Relaxed structures: I4/mmm WSi2(110) on F-43m ZnSe(110)

5 cells of WSi2(110) on 4 of ZnSe(110), with [3-31] along [1-10]; the film is strained by +1.9% and +0.1% in the plane and −0.1% along its normal. The learned potential PET-MAD placed the film on the substrate, for up to three pairs of terminations. DFT then relaxed up to 6 Å on each side of the interface, with the rest of the substrate held and the rest of the film rigid, and the same atoms of each slab alone.

The interface (40 Se, 60 Si, 30 W and 40 Zn atoms), relaxed in r2SCAN+rVV10:
170
Lattice="-7.9828 0 0 -3.9914 -11.2894 0 0 0 44.8" pbc="T T F"
Se -7.986 -6.933 6.567
Se -3.995 -6.933 6.567
Se -7.986 -1.288 6.567
Se -3.995 -1.288 6.567
Zn -9.983 -8.054 7.2
Zn -5.992 -8.054 7.2
Zn -5.992 -2.409 7.2
Zn -2 -2.409 7.2
Zn -7.982 -5.657 8.636
Zn -3.991 -5.657 8.636
Zn -7.982 -0.012 8.636
Zn -3.991 -0.012 8.636
Se -9.979 -9.882 8.737
Se -5.988 -9.882 8.737
Se -5.988 -4.237 8.737
Se -1.996 -4.237 8.737
Zn -9.977 -8.457 10.736
Zn -5.986 -8.457 10.736
Se -7.982 -7.038 10.692
Se -3.991 -7.038 10.692
Zn -5.986 -2.812 10.736
Zn -1.994 -2.812 10.736
Se -7.982 -1.393 10.692
Se -3.991 -1.393 10.692
Se -9.979 -9.878 12.706
Se -5.987 -9.878 12.706
Zn -7.983 -5.645 12.706
Zn -3.991 -5.645 12.706
Se -5.987 -4.234 12.706
Se -1.996 -4.234 12.706
Zn -3.991 0 12.706
Zn 0 0 12.706
Zn -9.979 -8.467 14.701
Zn -5.987 -8.467 14.701
Se -7.983 -7.056 14.701
Se -3.991 -7.056 14.701
Zn -5.987 -2.822 14.701
Zn -1.996 -2.822 14.701
Se -7.983 -1.411 14.701
Se -3.991 -1.411 14.701
Se -9.979 -9.878 16.697
Se -5.987 -9.878 16.697
Zn -7.983 -5.645 16.697
Zn -3.991 -5.645 16.697
Se -5.987 -4.234 16.697
Se -1.996 -4.234 16.697
Zn -3.991 0 16.697
Zn 0 0 16.697
Zn -9.979 -8.467 18.693
Zn -5.987 -8.467 18.693
Se -7.983 -7.056 18.693
Se -3.991 -7.056 18.693
Zn -5.987 -2.822 18.693
Zn -1.996 -2.822 18.693
Se -7.983 -1.411 18.693
Se -3.991 -1.411 18.693
Zn -7.957 -11.235 20.647
Se -1.964 -4.286 20.637
Zn -3.983 -11.26 20.664
Se -9.966 -9.88 20.671
Se -5.976 -9.833 20.702
Zn -7.966 -5.7 20.724
Zn -3.989 -5.658 20.705
Se -5.993 -4.264 20.682
Zn -1.894 -2.715 22.447
Se -3.973 -1.492 22.519
Zn -10.01 -8.564 22.71
Zn -6.057 -8.345 22.672
Se -3.952 -7.106 22.688
Zn -5.995 -2.849 22.701
Se -7.905 -1.342 22.676
Se -8.112 -7.039 22.785
Se -5.988 -4.551 24.414
Se -5.994 -9.864 24.543
Se -9.54 -10.234 24.595
Se -2.149 -3.782 24.614
Zn -11.887 -11.153 24.652
Zn -3.399 -0.709 24.719
Zn -3.759 -5.857 24.784
Zn -8.284 -5.542 24.781
Si -9.106 -8.997 26.692
Si -7.813 -6.929 26.909
Si -7.805 -2.339 26.946
Si -5.165 -2.249 26.883
Si -3.81 -9.06 27.017
Si -5.119 -6.829 26.969
W -6.494 -4.557 27.03
W -2.49 -2.305 26.97
W -6.498 -0.022 26.987
Si -1.102 -0.047 27.012
W -6.436 -9.114 27.085
W -2.485 -6.787 27.063
Si -9.111 -4.553 27.06
Si -3.85 -4.554 27.075
Si -3.819 -0.021 27.084
Si -9.802 -10.207 29.177
Si -7.112 -10.186 29.243
Si -5.793 -7.952 29.23
Si -3.109 -7.936 29.212
Si -9.807 -5.718 29.238
Si -7.138 -5.703 29.21
Si -5.819 -3.437 29.203
Si -3.127 -3.405 29.216
Si -7.131 -1.185 29.222
W -4.477 -1.183 29.234
Si -1.804 -1.192 29.22
W -4.446 -10.22 29.273
W -8.44 -7.952 29.257
W -4.489 -5.685 29.263
W -8.463 -3.433 29.276
Si -9.118 -9.077 31.487
W -6.46 -9.084 31.508
Si -3.803 -9.088 31.498
Si -7.801 -6.835 31.482
Si -5.13 -6.813 31.504
W -2.475 -6.823 31.505
Si -9.12 -4.561 31.503
W -6.463 -4.564 31.502
Si -3.812 -4.571 31.494
Si -7.798 -2.315 31.504
Si -5.13 -2.303 31.497
W -2.478 -2.303 31.5
W -6.457 -0.052 31.496
Si -3.811 -0.057 31.492
Si -1.135 -0.043 31.503
Si -9.795 -10.221 33.754
Si -7.119 -10.202 33.756
W -4.468 -10.212 33.754
W -8.459 -7.954 33.754
Si -5.804 -7.964 33.754
Si -3.128 -7.944 33.756
Si -9.795 -5.706 33.754
Si -7.119 -5.686 33.756
W -4.468 -5.696 33.754
W -8.459 -3.439 33.754
Si -5.804 -3.448 33.754
Si -3.128 -3.428 33.756
Si -7.119 -1.17 33.756
W -4.468 -1.181 33.754
Si -1.812 -1.19 33.754
Si -9.119 -9.079 36.025
W -6.462 -9.081 35.954
Si -3.804 -9.083 36.023
Si -7.795 -6.825 36.023
Si -5.128 -6.821 36.025
W -2.471 -6.823 35.954
Si -9.119 -4.563 36.025
W -6.462 -4.565 35.954
Si -3.804 -4.567 36.023
Si -7.795 -2.31 36.023
Si -5.128 -2.305 36.025
W -2.471 -2.308 35.954
Si -3.804 -0.052 36.023
W -6.462 -0.05 35.954
Si -1.136 -0.048 36.025
W -4.462 -10.21 38.139
W -8.453 -7.952 38.139
W -4.462 -5.694 38.139
W -8.453 -3.436 38.139
W -4.462 -1.179 38.139
Si -9.811 -10.234 38.285
Si -7.099 -10.186 38.293
Si -5.82 -7.976 38.285
Si -3.108 -7.928 38.293
Si -9.811 -5.718 38.285
Si -7.099 -5.67 38.293
Si -5.82 -3.46 38.285
Si -3.108 -3.412 38.293
Si -7.099 -1.154 38.293
Si -1.828 -1.202 38.285

The strained slab of I4/mmm WSi2(110) alone (60 Si and 30 W atoms), relaxed in r2SCAN+rVV10:
90
Lattice="-7.9828 0 0 -3.9914 -11.2894 0 0 0 25.6" pbc="T T F"
Si -3.845 -9.125 7.115
Si -9.05 -9.048 7.114
Si -7.836 -6.867 7.115
Si -5.058 -6.79 7.114
Si -3.845 -4.609 7.115
Si -9.05 -4.533 7.114
Si -7.836 -2.351 7.115
Si -5.058 -2.275 7.114
Si -3.845 -0.093 7.115
Si -1.067 -0.017 7.114
W -6.447 -9.087 7.247
W -2.456 -6.829 7.247
W -6.447 -4.571 7.247
W -2.456 -2.313 7.247
W -6.447 -0.055 7.247
Si -9.785 -10.225 9.382
Si -7.101 -10.206 9.383
W -4.452 -10.216 9.434
W -8.443 -7.958 9.434
Si -5.794 -7.968 9.382
Si -3.11 -7.948 9.383
Si -9.785 -5.71 9.382
Si -7.101 -5.69 9.383
W -4.452 -5.7 9.434
Si -5.794 -3.452 9.382
W -8.443 -3.442 9.434
Si -3.11 -3.432 9.383
Si -7.101 -1.174 9.383
W -4.452 -1.184 9.434
Si -1.803 -1.194 9.382
Si -9.105 -9.083 11.664
W -6.447 -9.086 11.671
Si -3.789 -9.09 11.664
Si -7.781 -6.832 11.664
Si -5.114 -6.825 11.664
W -2.456 -6.828 11.671
Si -9.105 -4.567 11.664
W -6.447 -4.571 11.671
Si -3.789 -4.574 11.664
Si -7.781 -2.316 11.664
Si -5.114 -2.309 11.664
W -2.456 -2.313 11.671
W -6.447 -0.055 11.671
Si -3.789 -0.058 11.664
Si -1.122 -0.051 11.664
Si -9.78 -10.225 13.921
Si -7.103 -10.205 13.923
W -4.452 -10.216 13.922
W -8.444 -7.958 13.922
Si -5.788 -7.967 13.921
Si -3.112 -7.947 13.923
Si -9.78 -5.709 13.921
Si -7.103 -5.689 13.923
W -4.452 -5.7 13.922
Si -5.788 -3.451 13.921
W -8.444 -3.442 13.922
Si -3.112 -3.432 13.923
Si -7.103 -1.174 13.923
W -4.452 -1.184 13.922
Si -1.797 -1.193 13.921
W -6.446 -9.085 16.121
W -2.455 -6.827 16.121
W -6.446 -4.569 16.121
W -2.455 -2.311 16.121
W -6.446 -0.053 16.121
Si -9.103 -9.082 16.192
Si -3.788 -9.086 16.191
Si -7.78 -6.829 16.191
Si -5.112 -6.825 16.192
Si -9.103 -4.567 16.192
Si -3.788 -4.571 16.191
Si -7.78 -2.313 16.191
Si -5.112 -2.309 16.192
Si -3.788 -0.055 16.191
Si -1.121 -0.051 16.192
W -4.446 -10.213 18.306
W -8.438 -7.955 18.306
W -4.446 -5.697 18.306
W -8.438 -3.44 18.306
W -4.446 -1.182 18.306
Si -9.796 -10.237 18.452
Si -7.084 -10.189 18.46
Si -5.804 -7.979 18.452
Si -3.092 -7.931 18.46
Si -9.796 -5.721 18.452
Si -7.084 -5.673 18.46
Si -5.804 -3.463 18.452
Si -3.092 -3.416 18.46
Si -7.084 -1.158 18.46
Si -1.813 -1.205 18.452
